Relaxed surfaces of Sc7C5 (C2/m)

Miller indices refer to the conventional cell with roughly a = 10.9 Å, b = 3.3 Å, c = 9.8 Å, beta = 106.1°. A slab's termination, or an adsorbate's site, needn't be the most stable one. Unless it was free, the lattice is the bulk crystal's, which may come from another functional.

A (101) slab with Sc4 beyond the crystal's formula (C40Sc60), relaxed in r2SCAN:
100
Lattice="6.6311 0 0 0 16.5733 0 0 0 28.3076" pbc="T T F"
Sc 3.315 3.109 8.149
Sc 0 16.498 8.065
Sc 3.316 16.498 8.063
Sc 0 3.108 8.151
Sc 1.658 5.93 8.418
Sc 4.973 5.93 8.418
Sc 0 8.949 8.723
Sc 3.315 8.949 8.724
C 1.658 3.863 9.336
C 4.973 3.863 9.336
Sc 1.658 12.102 9.29
Sc 4.973 12.102 9.291
C 0 6.823 9.517
C 3.316 6.823 9.516
C 1.658 9.855 9.767
C 4.973 9.855 9.767
C 0 13.313 9.945
C 3.316 13.314 9.945
C 0 0.194 10.13
C 3.316 0.195 10.129
Sc 1.658 15.034 10.266
Sc 4.974 15.034 10.266
Sc 1.658 1.659 10.521
Sc 4.973 1.659 10.521
Sc 0 4.838 10.778
Sc 3.316 4.838 10.778
Sc 1.658 7.696 11.06
Sc 4.973 7.696 11.06
Sc 0 10.419 11.465
Sc 3.315 10.419 11.465
Sc 0 13.309 12.141
Sc 3.316 13.309 12.141
C 1.658 5.032 12.538
C 4.973 5.031 12.538
C 0 8.345 12.481
C 3.315 8.345 12.481
C 1.658 14.851 12.522
C 4.973 14.851 12.522
Sc 0 16.517 12.588
Sc 3.316 16.517 12.588
C 1.658 1.586 12.836
C 4.973 1.586 12.836
C 1.658 11.417 12.782
C 4.973 11.417 12.782
Sc 0 3.127 13.204
Sc 3.316 3.127 13.204
Sc 0 6.282 13.483
Sc 3.315 6.282 13.483
Sc 1.658 9.307 13.787
Sc 4.973 9.307 13.787
Sc 0 11.76 14.52
Sc 3.316 11.76 14.52
Sc 1.658 14.785 14.825
Sc 4.973 14.785 14.825
Sc 1.658 1.367 15.104
Sc 4.973 1.367 15.104
C 0 2.908 15.472
C 3.316 2.908 15.471
C 0 9.651 15.526
C 3.316 9.65 15.526
Sc 1.658 4.55 15.719
Sc 4.973 4.55 15.72
C 0 6.216 15.786
C 3.316 6.216 15.786
C 1.658 12.722 15.826
C 4.973 12.722 15.827
C 0 16.036 15.77
C 3.316 16.036 15.769
Sc 1.658 7.758 16.166
Sc 4.973 7.758 16.166
Sc 1.658 10.648 16.843
Sc 4.973 10.648 16.843
Sc 0 13.371 17.248
Sc 3.316 13.371 17.248
Sc 1.658 16.229 17.53
Sc 4.973 16.229 17.53
Sc 0 2.835 17.787
Sc 3.316 2.834 17.786
Sc 0 6.033 18.041
Sc 3.315 6.033 18.041
C 1.658 4.299 18.178
C 4.973 4.299 18.179
C 1.658 7.754 18.363
C 4.973 7.753 18.363
C 0 11.212 18.541
C 3.316 11.212 18.541
C 1.658 14.244 18.791
C 4.973 14.244 18.791
C 0 0.631 18.971
C 3.316 0.631 18.972
Sc 0 8.965 19.017
Sc 3.316 8.965 19.017
Sc 1.658 12.118 19.584
Sc 4.973 12.118 19.584
Sc 0 15.137 19.889
Sc 3.316 15.137 19.89
Sc 1.657 1.386 20.157
Sc 4.974 1.385 20.158
Sc 1.658 4.569 20.243
Sc 4.973 4.569 20.244

A (101) slab with C3Sc7 beyond the crystal's formula (C38Sc56), relaxed in r2SCAN:
94
Lattice="6.6311 0 0 0 16.5733 0 0 0 26.7397" pbc="T T F"
Sc 1.659 5.83 7.628
Sc 4.973 5.822 7.634
Sc 3.319 2.691 7.669
Sc 6.628 2.661 7.687
Sc 0.069 8.779 7.897
Sc 3.248 8.779 7.897
C 1.657 3.735 8.513
C 4.975 3.731 8.526
Sc 1.659 12.138 8.512
Sc 4.973 12.223 8.535
C 3.318 6.734 8.761
C 6.629 6.734 8.759
C 1.658 9.798 8.949
C 0.005 13.444 9.006
C 3.311 13.441 9.012
C 0 0.417 9.337
Sc 1.658 15.288 9.253
Sc 4.972 15.314 9.256
C 3.314 0.386 9.376
Sc 1.663 1.754 9.939
Sc 4.967 1.754 9.941
Sc 0.008 4.78 10.002
Sc 3.308 4.78 10.007
Sc 1.659 7.589 10.333
Sc 4.974 7.467 10.409
Sc 0.053 10.358 10.747
Sc 3.267 10.359 10.75
Sc 3.327 13.399 11.21
Sc 6.618 13.403 11.198
C 4.975 14.894 11.64
C 1.659 5.035 11.742
C 4.973 5.133 11.689
C 3.321 8.319 11.746
C 6.627 8.316 11.742
C 1.655 14.878 11.657
Sc 0.001 16.522 11.747
Sc 3.313 16.517 11.736
C 4.975 11.417 11.885
C 1.661 11.362 11.975
C 1.657 1.575 12.137
C 4.974 1.588 12.132
Sc 0.007 3.123 12.428
Sc 3.308 3.119 12.433
Sc 0.012 6.253 12.774
Sc 3.305 6.252 12.776
Sc 4.979 9.272 13.047
Sc 1.655 9.257 13.082
Sc 0.003 11.811 13.658
Sc 3.31 11.795 13.693
Sc 1.646 14.814 13.966
Sc 4.983 14.815 13.964
Sc 1.651 1.371 14.312
Sc 4.981 1.375 14.307
C 0.001 2.919 14.603
C 3.315 2.906 14.607
C 6.628 9.705 14.765
C 3.314 9.65 14.855
Sc 1.656 4.545 14.993
Sc 4.976 4.55 15.004
C 4.968 12.748 14.994
C 1.662 12.751 14.998
C 6.629 16.032 14.998
C 0.003 6.189 15.083
C 3.314 6.173 15.1
C 3.316 15.934 15.051
Sc 1.671 7.664 15.542
Sc 4.962 7.668 15.53
Sc 1.604 10.709 15.993
Sc 5.022 10.708 15.99
Sc 3.315 13.6 16.331
Sc 6.63 13.478 16.407
Sc 1.65 16.287 16.738
Sc 4.98 16.287 16.733
Sc 3.322 2.74 16.799
Sc 6.626 2.74 16.801
C 1.658 4.077 17.403
C 4.975 4.107 17.364
Sc 0 5.779 17.487
Sc 3.317 5.753 17.484
C 1.653 7.623 17.734
C 4.978 7.627 17.728
C 0 11.269 17.791
C 1.66 14.333 17.98
C 4.971 14.333 17.978
C 0.001 0.759 18.227
C 3.314 0.762 18.214
Sc 3.316 8.844 18.204
Sc 6.63 8.929 18.227
Sc 1.589 12.288 18.843
Sc 5.041 12.288 18.842
Sc 1.661 1.833 19.053
Sc 4.97 1.803 19.071
Sc 3.316 15.245 19.106
Sc 6.63 15.237 19.112
